Relaxed surfaces of BaRu2O6 (P-31m)

Miller indices refer to the conventional cell with roughly a = 5.3 Å, c = 5.5 Å. A slab's termination, or an adsorbate's site, needn't be the most stable one. Unless it was free, the lattice is the bulk crystal's, which may come from another functional.

A (0001) slab (4 Ba, 24 O and 8 Ru atoms), relaxed in r2SCAN:
36
Lattice="5.2478 0 0 0 9.0895 0 0 0 27.0718" pbc="T T F"
Ba 0.003 0.002 8.357
O 2.109 0 9.552
O 4.235 1.772 9.63
O 1.588 2.757 9.646
O 1.591 6.332 9.648
O 4.237 7.319 9.631
O 4.648 4.545 9.704
Ru 2.619 1.539 10.719
Ru 0.011 3.053 10.692
Ru 0.013 6.037 10.693
Ru 2.621 7.551 10.719
O 3.257 0.001 11.729
O 1.003 1.715 11.748
O 1.005 7.374 11.749
O 3.624 2.792 11.771
O 0.615 4.544 11.784
O 3.627 6.298 11.772
Ba 5.217 0 13.548
Ba 2.655 4.545 13.524
O 2.009 0 15.288
O 4.245 1.753 15.3
O 1.618 2.83 15.323
O 4.614 4.545 15.343
O 1.621 6.259 15.324
O 4.247 7.337 15.301
Ru 2.611 1.492 16.379
Ru 0.003 3.006 16.353
Ru 0.005 6.083 16.353
Ru 2.613 7.598 16.379
O 3.223 0.001 17.368
O 1.033 1.787 17.424
O 3.634 2.774 17.441
O 3.637 6.316 17.442
O 1.035 7.301 17.426
O 0.515 4.544 17.519
Ba 2.621 4.546 18.715

A (0001) slab with H added as an adsorbate (8 Ba, 1 H, 48 O and 16 Ru atoms, net moment 1 μB), relaxed in r2SCAN with the first 38 atoms held:
73
Lattice="5.2478 9.0895 0 -5.2478 9.0895 0 0 0 27.0718" pbc="T T F"
Ba -5.245 9.091 7.107
Ba 0.003 9.091 7.107
O -3.139 9.089 8.302
O 2.109 9.089 8.302
O -1.013 1.772 8.38
O 1.588 2.757 8.396
O 1.591 6.332 8.398
O -1.01 7.319 8.381
O -1.013 10.861 8.38
O 1.588 11.846 8.396
O 1.591 15.421 8.398
O -1.01 16.409 8.381
O -0.6 4.545 8.454
O -0.6 13.635 8.454
Ru 0.011 3.053 9.442
Ru 0.013 6.037 9.443
Ru 0.011 12.142 9.442
Ru 0.013 15.126 9.443
Ru -2.627 7.551 9.469
Ru 2.621 7.551 9.469
Ru -2.629 10.628 9.469
Ru 2.619 10.628 9.469
O 0.615 4.544 10.534
O -1.621 6.298 10.522
O 3.627 6.298 10.522
O -4.242 7.374 10.499
O 1.005 7.374 10.499
O -1.99 9.09 10.479
O 3.257 9.09 10.479
O -4.245 10.804 10.498
O 1.003 10.804 10.498
O -1.624 11.882 10.521
O 3.624 11.882 10.521
O 0.615 13.634 10.534
Ba -2.593 4.545 12.274
Ba -0.031 9.089 12.298
Ba 5.217 9.089 12.298
Ba -2.593 13.634 12.274
O -0.573 4.567 14.032
O -1.008 7.297 14.018
O -3.192 9.084 14.01
O 4.185 10.846 13.985
O 1.64 6.285 14.084
O 4.228 7.371 14.051
O 1.958 9.126 14.068
O -0.932 10.85 14.086
O 1.6 11.991 14.106
O 1.588 15.337 14.075
O -3.554 11.905 14.161
O -0.687 13.662 14.158
Ru 0.027 3.043 15.047
Ru 0.017 6.073 15.102
Ru -2.619 7.563 15.103
Ru 2.586 7.641 15.146
Ru -2.529 10.536 15.095
Ru 2.636 10.622 15.106
Ru -0.031 15.22 15.113
Ru 0.027 12.146 15.173
O -1.561 2.8 16.14
O -4.228 7.388 16.137
O -1.947 9.037 16.088
O 3.25 9.137 16.119
O -1.64 6.264 16.167
O 3.633 6.397 16.226
O 1.019 7.329 16.181
O -4.256 10.649 16.214
O -1.611 11.81 16.247
O 0.536 4.56 16.267
H -4.718 9.796 16.252
O 1.096 10.992 16.254
O 0.461 13.697 16.331
Ba -2.596 13.667 17.445
Ba 2.61 13.561 17.463

A (0001) slab with H added as an adsorbate (8 Ba, 1 H, 48 O and 16 Ru atoms, net moment 1 μB), relaxed in r2SCAN with the first 38 atoms held:
73
Lattice="5.2478 9.0895 0 -5.2478 9.0895 0 0 0 27.0718" pbc="T T F"
Ba -5.245 9.091 7.107
Ba 0.003 9.091 7.107
O -3.139 9.089 8.302
O 2.109 9.089 8.302
O -1.013 1.772 8.38
O 1.588 2.757 8.396
O 1.591 6.332 8.398
O -1.01 7.319 8.381
O -1.013 10.861 8.38
O 1.588 11.846 8.396
O 1.591 15.421 8.398
O -1.01 16.409 8.381
O -0.6 4.545 8.454
O -0.6 13.635 8.454
Ru 0.011 3.053 9.442
Ru 0.013 6.037 9.443
Ru 0.011 12.142 9.442
Ru 0.013 15.126 9.443
Ru -2.627 7.551 9.469
Ru 2.621 7.551 9.469
Ru -2.629 10.628 9.469
Ru 2.619 10.628 9.469
O 0.615 4.544 10.534
O -1.621 6.298 10.522
O 3.627 6.298 10.522
O -4.242 7.374 10.499
O 1.005 7.374 10.499
O -1.99 9.09 10.479
O 3.257 9.09 10.479
O -4.245 10.804 10.498
O 1.003 10.804 10.498
O -1.624 11.882 10.521
O 3.624 11.882 10.521
O 0.615 13.634 10.534
Ba -2.593 4.545 12.274
Ba -0.031 9.089 12.298
Ba 5.217 9.089 12.298
Ba -2.593 13.634 12.274
O -3.651 6.324 13.992
O 4.219 7.329 14.037
O 1.621 11.853 14.046
O -0.588 13.62 14.041
O 1.572 2.888 14.087
O -0.695 4.514 14.127
O 1.628 6.185 14.121
O -0.941 7.342 14.068
O 1.976 9.028 14.064
O -3.24 9.171 14.068
O -1.02 10.836 14.062
O 4.236 10.792 14.091
Ru -0.073 2.999 15.142
Ru -0.018 6.073 15.129
Ru 2.615 7.537 15.146
Ru -2.653 7.607 15.064
Ru 2.575 10.517 15.142
Ru -2.672 10.695 15.079
Ru 0.02 12.105 15.081
Ru 0.028 15.175 15.073
O 3.196 9.041 16.144
O 1.063 1.845 16.228
O -1.64 6.351 16.162
O 1.063 7.21 16.246
O -1.975 9.163 16.248
O 0.997 10.849 16.165
O 3.593 11.798 16.222
O -1.625 11.962 16.155
O 0.611 13.625 16.194
O -1.574 15.362 16.19
O 1.032 16.381 16.151
O 0.369 4.519 16.35
H -2.529 9.143 17.039
Ba -2.573 4.567 17.456
Ba 2.513 4.595 17.45

A (0001) slab with CH3 added as an adsorbate (8 Ba, 1 C, 3 H, 48 O and 16 Ru atoms, net moment 1 μB), relaxed in r2SCAN with the first 38 atoms held:
76
Lattice="5.2478 9.0895 0 -5.2478 9.0895 0 0 0 27.0718" pbc="T T F"
Ba -5.245 9.091 7.107
Ba 0.003 9.091 7.107
O -3.139 9.089 8.302
O 2.109 9.089 8.302
O -1.013 1.772 8.38
O 1.588 2.757 8.396
O 1.591 6.332 8.398
O -1.01 7.319 8.381
O -1.013 10.861 8.38
O 1.588 11.846 8.396
O 1.591 15.421 8.398
O -1.01 16.409 8.381
O -0.6 4.545 8.454
O -0.6 13.635 8.454
Ru 0.011 3.053 9.442
Ru 0.013 6.037 9.443
Ru 0.011 12.142 9.442
Ru 0.013 15.126 9.443
Ru -2.627 7.551 9.469
Ru 2.621 7.551 9.469
Ru -2.629 10.628 9.469
Ru 2.619 10.628 9.469
O 0.615 4.544 10.534
O -1.621 6.298 10.522
O 3.627 6.298 10.522
O -4.242 7.374 10.499
O 1.005 7.374 10.499
O -1.99 9.09 10.479
O 3.257 9.09 10.479
O -4.245 10.804 10.498
O 1.003 10.804 10.498
O -1.624 11.882 10.521
O 3.624 11.882 10.521
O 0.615 13.634 10.534
Ba -2.593 4.545 12.274
Ba -0.031 9.089 12.298
Ba 5.217 9.089 12.298
Ba -2.593 13.634 12.274
O -1.008 1.791 14.02
O 1.58 6.282 14.033
O 2.062 9.126 14.019
O -0.95 16.378 14.033
O 1.612 2.829 14.084
O -0.639 4.565 14.088
O -3.591 6.219 14.108
O -1.018 7.377 14.077
O -3.293 9.07 14.081
O -1.043 10.803 14.077
O 1.573 11.923 14.051
O -0.646 13.589 14.093
Ru 2.587 10.655 15.044
Ru -0.008 3.038 15.094
Ru 0.006 6.108 15.113
Ru 2.617 7.57 15.061
Ru -0.054 12.069 15.122
Ru 0.011 15.14 15.102
Ru -2.643 7.581 15.159
Ru -2.685 10.558 15.154
O 3.384 9.131 16.137
O 0.984 1.796 16.189
O -1.59 6.338 16.23
O 1.066 7.287 16.168
O -2.076 9.085 16.165
O 1.051 10.857 16.159
O -1.638 11.832 16.22
O 3.595 11.92 16.158
O -1.603 15.388 16.151
O 1.038 16.324 16.228
O 0.522 4.549 16.263
O 0.467 13.586 16.295
Ba 2.621 4.572 17.452
C 3.351 9.121 17.542
Ba 2.574 13.686 17.461
H 3.896 8.239 17.887
H 2.317 9.095 17.906
H 3.858 10.019 17.905
